Relaxed structures from a DFT study of SiF2CH3 adsorbed on Si-terminated Mo3Si(110)

They can include metastable forms and reference structures, such as a clean host or a free molecule. Learned potentials proposed many of the starting structures, and made any amorphous part.

A slab (CF2H3Mo48Si25), relaxed in rev-vdW-DF2 with the first 32 atoms held:
79
Lattice="11.9807 0 0 -3.9936 11.2955 0 0 0 25" pbc="T T F"
Si 5.99 0 6
Si 9.984 1.412 6
Si 1.997 2.824 6
Si 5.99 4.236 6
Si -1.997 5.648 6
Si 1.997 7.06 6
Si 5.99 8.472 6
Si -1.997 9.884 6
Mo 0.499 0.706 6.865
Mo 3.494 0.706 6.865
Mo -0.499 3.53 6.865
Mo 8.486 3.53 6.865
Mo 4.493 6.354 6.865
Mo 7.488 6.354 6.865
Mo 0.499 9.178 6.865
Mo 3.494 9.178 6.865
Mo 7.987 0.706 7.729
Mo 5.99 2.118 7.729
Mo 3.994 3.53 7.729
Mo 1.997 4.942 7.729
Mo 0 6.354 7.729
Mo -1.997 7.766 7.729
Mo 7.987 9.178 7.729
Mo 5.99 10.589 7.729
Mo 1.498 2.118 8.594
Mo 10.483 2.118 8.594
Mo 6.489 4.942 8.594
Mo 9.485 4.942 8.594
Mo 2.496 7.766 8.594
Mo 5.491 7.766 8.594
Mo -1.498 10.589 8.594
Mo 1.498 10.589 8.594
Si 0.01 0.009 9.432
Si 3.987 1.401 9.445
Si 7.986 2.837 9.44
Si -0.006 4.226 9.435
Si 4.005 5.657 9.44
Si 7.98 7.052 9.429
Si 0.018 8.482 9.444
Si 3.978 9.87 9.443
Mo 9.417 0.62 10.311
Mo 6.526 0.799 10.323
Mo 5.408 3.448 10.324
Mo 2.57 3.603 10.297
Mo 1.469 6.257 10.321
Mo -1.43 6.442 10.315
Mo -2.55 9.095 10.317
Mo 6.549 9.265 10.318
Mo -0.012 2.106 11.142
Mo 8.001 4.957 11.14
Mo 2.001 0.706 11.165
Mo 9.98 3.53 11.154
Mo 5.991 6.364 11.154
Mo 3.993 7.763 11.177
Mo 1.995 9.17 11.17
Mo 0.002 10.59 11.175
Mo 7.532 2.2 12.099
Mo 0.437 4.869 12.081
Mo 8.444 7.705 12.104
Mo -0.439 7.823 12.112
Mo 4.452 10.536 12.114
Mo 7.535 10.657 12.099
Mo 4.416 2.037 12.195
Mo 3.594 5.002 12.251
Si 1.988 2.902 12.623
Si 6.048 0.065 12.696
Si 9.934 1.351 12.682
Si 5.999 4.199 12.65
Si -1.954 5.715 12.684
Si 1.965 6.963 12.72
Si 6.037 8.537 12.69
Si -2.039 9.816 12.689
F 4.279 2.509 14.561
Si 3.796 4.16 14.641
F 2.409 3.97 15.482
H 6.001 4.901 15.579
C 4.956 4.887 15.922
H 4.656 5.923 16.14
H 4.897 4.302 16.853

A slab (CF2H3Mo48Si25), relaxed in rev-vdW-DF2 with the first 32 atoms held:
79
Lattice="11.9807 0 0 -3.9936 11.2955 0 0 0 25" pbc="T T F"
Si 5.99 0 6
Si 9.984 1.412 6
Si 1.997 2.824 6
Si 5.99 4.236 6
Si -1.997 5.648 6
Si 1.997 7.06 6
Si 5.99 8.472 6
Si -1.997 9.884 6
Mo 0.499 0.706 6.865
Mo 3.494 0.706 6.865
Mo -0.499 3.53 6.865
Mo 8.486 3.53 6.865
Mo 4.493 6.354 6.865
Mo 7.488 6.354 6.865
Mo 0.499 9.178 6.865
Mo 3.494 9.178 6.865
Mo 7.987 0.706 7.729
Mo 5.99 2.118 7.729
Mo 3.994 3.53 7.729
Mo 1.997 4.942 7.729
Mo 0 6.354 7.729
Mo -1.997 7.766 7.729
Mo 7.987 9.178 7.729
Mo 5.99 10.589 7.729
Mo 1.498 2.118 8.594
Mo 10.483 2.118 8.594
Mo 6.489 4.942 8.594
Mo 9.485 4.942 8.594
Mo 2.496 7.766 8.594
Mo 5.491 7.766 8.594
Mo -1.498 10.589 8.594
Mo 1.498 10.589 8.594
Si 0.01 0.014 9.439
Si 3.991 1.397 9.442
Si 7.997 2.838 9.439
Si -0.01 4.221 9.437
Si 4.003 5.661 9.437
Si 7.974 7.052 9.443
Si 0.009 8.485 9.437
Si 3.991 9.879 9.441
Mo 9.43 0.628 10.302
Mo 6.565 0.774 10.316
Mo 5.433 3.443 10.318
Mo 2.558 3.613 10.316
Mo 1.435 6.265 10.317
Mo -1.44 6.44 10.316
Mo -2.559 9.094 10.318
Mo 6.528 9.272 10.316
Mo 2.003 0.711 11.162
Mo 0 2.122 11.163
Mo 9.988 3.531 11.163
Mo 7.99 4.95 11.162
Mo 5.989 6.357 11.163
Mo 3.99 7.765 11.161
Mo 1.997 9.174 11.161
Mo 0.004 10.589 11.163
Mo 4.46 2.051 12.114
Mo 7.545 2.199 12.081
Mo 0.452 4.875 12.105
Mo 3.537 5.001 12.107
Mo 8.434 7.712 12.115
Mo -0.458 7.826 12.107
Mo 7.545 10.67 12.081
Mo 4.397 10.454 12.222
Si 6.046 0.067 12.698
Si 9.918 1.319 12.674
Si 2.047 2.886 12.688
Si 5.947 4.175 12.687
Si -1.955 5.716 12.688
Si 1.95 6.994 12.687
Si 6.034 8.547 12.699
Si -2.04 9.822 12.687
Si 4.421 10.495 14.79
F 7.864 0.602 15.422
H 3.832 8.155 15.397
H 2.386 9.196 15.396
F 5.924 10.421 15.427
C 3.451 9.151 15.668
H 3.542 9.279 16.758

A slab (CF2H3Mo48Si25), relaxed in rev-vdW-DF2 with the first 32 atoms held:
79
Lattice="11.9807 0 0 -3.9936 11.2955 0 0 0 25" pbc="T T F"
Si 5.99 0 6
Si 9.984 1.412 6
Si 1.997 2.824 6
Si 5.99 4.236 6
Si -1.997 5.648 6
Si 1.997 7.06 6
Si 5.99 8.472 6
Si -1.997 9.884 6
Mo 0.499 0.706 6.865
Mo 3.494 0.706 6.865
Mo -0.499 3.53 6.865
Mo 8.486 3.53 6.865
Mo 4.493 6.354 6.865
Mo 7.488 6.354 6.865
Mo 0.499 9.178 6.865
Mo 3.494 9.178 6.865
Mo 7.987 0.706 7.729
Mo 5.99 2.118 7.729
Mo 3.994 3.53 7.729
Mo 1.997 4.942 7.729
Mo 0 6.354 7.729
Mo -1.997 7.766 7.729
Mo 7.987 9.178 7.729
Mo 5.99 10.589 7.729
Mo 1.498 2.118 8.594
Mo 10.483 2.118 8.594
Mo 6.489 4.942 8.594
Mo 9.485 4.942 8.594
Mo 2.496 7.766 8.594
Mo 5.491 7.766 8.594
Mo -1.498 10.589 8.594
Mo 1.498 10.589 8.594
Si 0.013 0.008 9.442
Si 3.984 1.399 9.437
Si 7.998 2.839 9.437
Si -0.009 4.222 9.439
Si 3.997 5.662 9.442
Si 7.977 7.046 9.439
Si 0.003 8.476 9.441
Si 3.985 9.87 9.437
Mo 9.427 0.62 10.316
Mo 6.552 0.795 10.318
Mo 5.429 3.447 10.316
Mo 2.554 3.617 10.318
Mo 1.422 6.286 10.316
Mo -1.443 6.431 10.302
Mo -2.535 9.084 10.316
Mo 6.552 9.261 10.318
Mo 1.998 0.703 11.163
Mo -0.003 2.11 11.162
Mo 9.98 3.529 11.163
Mo 7.987 4.938 11.163
Mo 5.984 6.349 11.162
Mo 3.99 7.766 11.163
Mo 1.997 9.181 11.161
Mo 0.004 10.591 11.161
Mo 4.45 2.059 12.107
Mo 7.535 2.185 12.105
Mo 0.442 4.862 12.081
Mo 3.527 5.009 12.114
Mo 8.43 7.685 12.081
Mo 4.452 10.529 12.107
Mo 7.54 10.643 12.114
Mo -0.404 7.901 12.223
Si 6.037 0.066 12.687
Si 9.942 1.344 12.688
Si 2.04 2.885 12.687
Si 5.94 4.173 12.688
Si -1.931 5.74 12.673
Si 1.941 6.993 12.699
Si 6.034 8.533 12.687
Si -2.041 9.809 12.698
Si -0.437 7.858 14.79
F 0.128 6.461 15.423
F -1.943 7.914 15.421
H 1.578 9.184 15.405
H 0.117 10.205 15.406
C 0.512 9.213 15.675
H 0.42 9.08 16.764

A slab (CF2H3Mo48Si25), relaxed in rev-vdW-DF2 with the first 32 atoms held:
79
Lattice="11.9807 0 0 -3.9936 11.2955 0 0 0 25" pbc="T T F"
Si 5.99 0 6
Si 9.984 1.412 6
Si 1.997 2.824 6
Si 5.99 4.236 6
Si -1.997 5.648 6
Si 1.997 7.06 6
Si 5.99 8.472 6
Si -1.997 9.884 6
Mo 0.499 0.706 6.865
Mo 3.494 0.706 6.865
Mo -0.499 3.53 6.865
Mo 8.486 3.53 6.865
Mo 4.493 6.354 6.865
Mo 7.488 6.354 6.865
Mo 0.499 9.178 6.865
Mo 3.494 9.178 6.865
Mo 7.987 0.706 7.729
Mo 5.99 2.118 7.729
Mo 3.994 3.53 7.729
Mo 1.997 4.942 7.729
Mo 0 6.354 7.729
Mo -1.997 7.766 7.729
Mo 7.987 9.178 7.729
Mo 5.99 10.589 7.729
Mo 1.498 2.118 8.594
Mo 10.483 2.118 8.594
Mo 6.489 4.942 8.594
Mo 9.485 4.942 8.594
Mo 2.496 7.766 8.594
Mo 5.491 7.766 8.594
Mo -1.498 10.589 8.594
Mo 1.498 10.589 8.594
Si 0.011 0.015 9.438
Si 3.983 1.397 9.438
Si 7.997 2.836 9.436
Si -0.012 4.228 9.443
Si 4.002 5.661 9.436
Si 7.986 7.057 9.443
Si 0.01 8.486 9.439
Si 3.99 9.869 9.442
Mo 9.426 0.619 10.318
Mo 6.551 0.79 10.317
Mo 5.428 3.441 10.318
Mo 2.555 3.616 10.317
Mo 1.435 6.27 10.318
Mo -1.458 6.448 10.314
Mo -2.55 9.1 10.305
Mo 6.565 9.245 10.314
Mo 2.002 0.707 11.164
Mo 0.003 2.126 11.161
Mo 9.982 3.533 11.162
Mo 7.983 4.939 11.158
Mo 5.99 6.348 11.159
Mo 3.997 7.765 11.162
Mo 2.003 9.183 11.162
Mo 0 10.595 11.165
Mo 4.448 2.055 12.108
Mo 7.532 2.179 12.108
Mo 0.446 4.889 12.115
Mo 3.537 5.003 12.108
Mo -0.444 7.844 12.078
Mo 4.459 10.523 12.114
Mo 7.545 10.668 12.075
Mo 8.387 7.62 12.225
Si 6.041 0.063 12.689
Si 9.943 1.35 12.686
Si 2.039 2.893 12.688
Si 5.948 4.175 12.691
Si -1.955 5.72 12.696
Si 1.952 6.999 12.687
Si 6.046 8.534 12.695
Si -2.066 9.786 12.679
Si 8.4 7.511 14.802
F 7.573 6.183 15.267
F -2.09 7.26 15.429
H 8.218 9.856 15.645
H 6.643 9.027 15.713
C 7.725 8.899 15.871
H 7.899 8.659 16.932

A slab (CF2H3Mo48Si25), relaxed in rev-vdW-DF2 with the first 32 atoms held:
79
Lattice="11.9807 0 0 -3.9936 11.2955 0 0 0 25" pbc="T T F"
Si 5.99 0 6
Si 9.984 1.412 6
Si 1.997 2.824 6
Si 5.99 4.236 6
Si -1.997 5.648 6
Si 1.997 7.06 6
Si 5.99 8.472 6
Si -1.997 9.884 6
Mo 0.499 0.706 6.865
Mo 3.494 0.706 6.865
Mo -0.499 3.53 6.865
Mo 8.486 3.53 6.865
Mo 4.493 6.354 6.865
Mo 7.488 6.354 6.865
Mo 0.499 9.178 6.865
Mo 3.494 9.178 6.865
Mo 7.987 0.706 7.729
Mo 5.99 2.118 7.729
Mo 3.994 3.53 7.729
Mo 1.997 4.942 7.729
Mo 0 6.354 7.729
Mo -1.997 7.766 7.729
Mo 7.987 9.178 7.729
Mo 5.99 10.589 7.729
Mo 1.498 2.118 8.594
Mo 10.483 2.118 8.594
Mo 6.489 4.942 8.594
Mo 9.485 4.942 8.594
Mo 2.496 7.766 8.594
Mo 5.491 7.766 8.594
Mo -1.498 10.589 8.594
Mo 1.498 10.589 8.594
Si 0.005 0.01 9.444
Si 3.988 1.402 9.431
Si 7.994 2.836 9.436
Si -0.006 4.218 9.436
Si 4.004 5.66 9.434
Si 7.985 7.059 9.446
Si 0.009 8.486 9.439
Si 3.98 9.872 9.438
Mo 9.424 0.622 10.317
Mo 6.545 0.792 10.32
Mo 5.431 3.445 10.32
Mo 2.558 3.614 10.318
Mo 1.443 6.263 10.315
Mo -1.43 6.427 10.306
Mo 6.534 9.271 10.316
Mo -2.552 9.114 10.354
Mo 2.01 0.72 11.139
Mo 0.001 2.115 11.161
Mo 9.982 3.53 11.159
Mo 7.985 4.934 11.158
Mo 5.984 6.35 11.159
Mo 3.993 7.763 11.16
Mo 1.996 9.175 11.16
Mo 0.011 10.606 11.15
Mo 8.405 7.653 12.043
Mo 4.445 2.053 12.11
Mo 7.527 2.182 12.109
Mo 0.452 4.878 12.104
Mo 3.539 5.005 12.106
Mo -0.449 7.813 12.08
Mo 4.443 10.518 12.104
Mo 7.529 10.672 12.104
Si 6.039 0.062 12.69
Si 9.926 1.353 12.679
Si 2.037 2.885 12.683
Si 5.941 4.17 12.69
Si -1.953 5.715 12.687
Si 1.951 6.994 12.686
Si 6.041 8.538 12.694
Si -1.957 9.842 12.755
F 7.931 10.991 14.787
Si -2.511 10.434 14.936
H 2.51 1.358 15.305
C 2.474 0.408 15.858
F -2.657 9.134 15.876
H 3.506 0.052 15.997
H 2.028 0.589 16.847
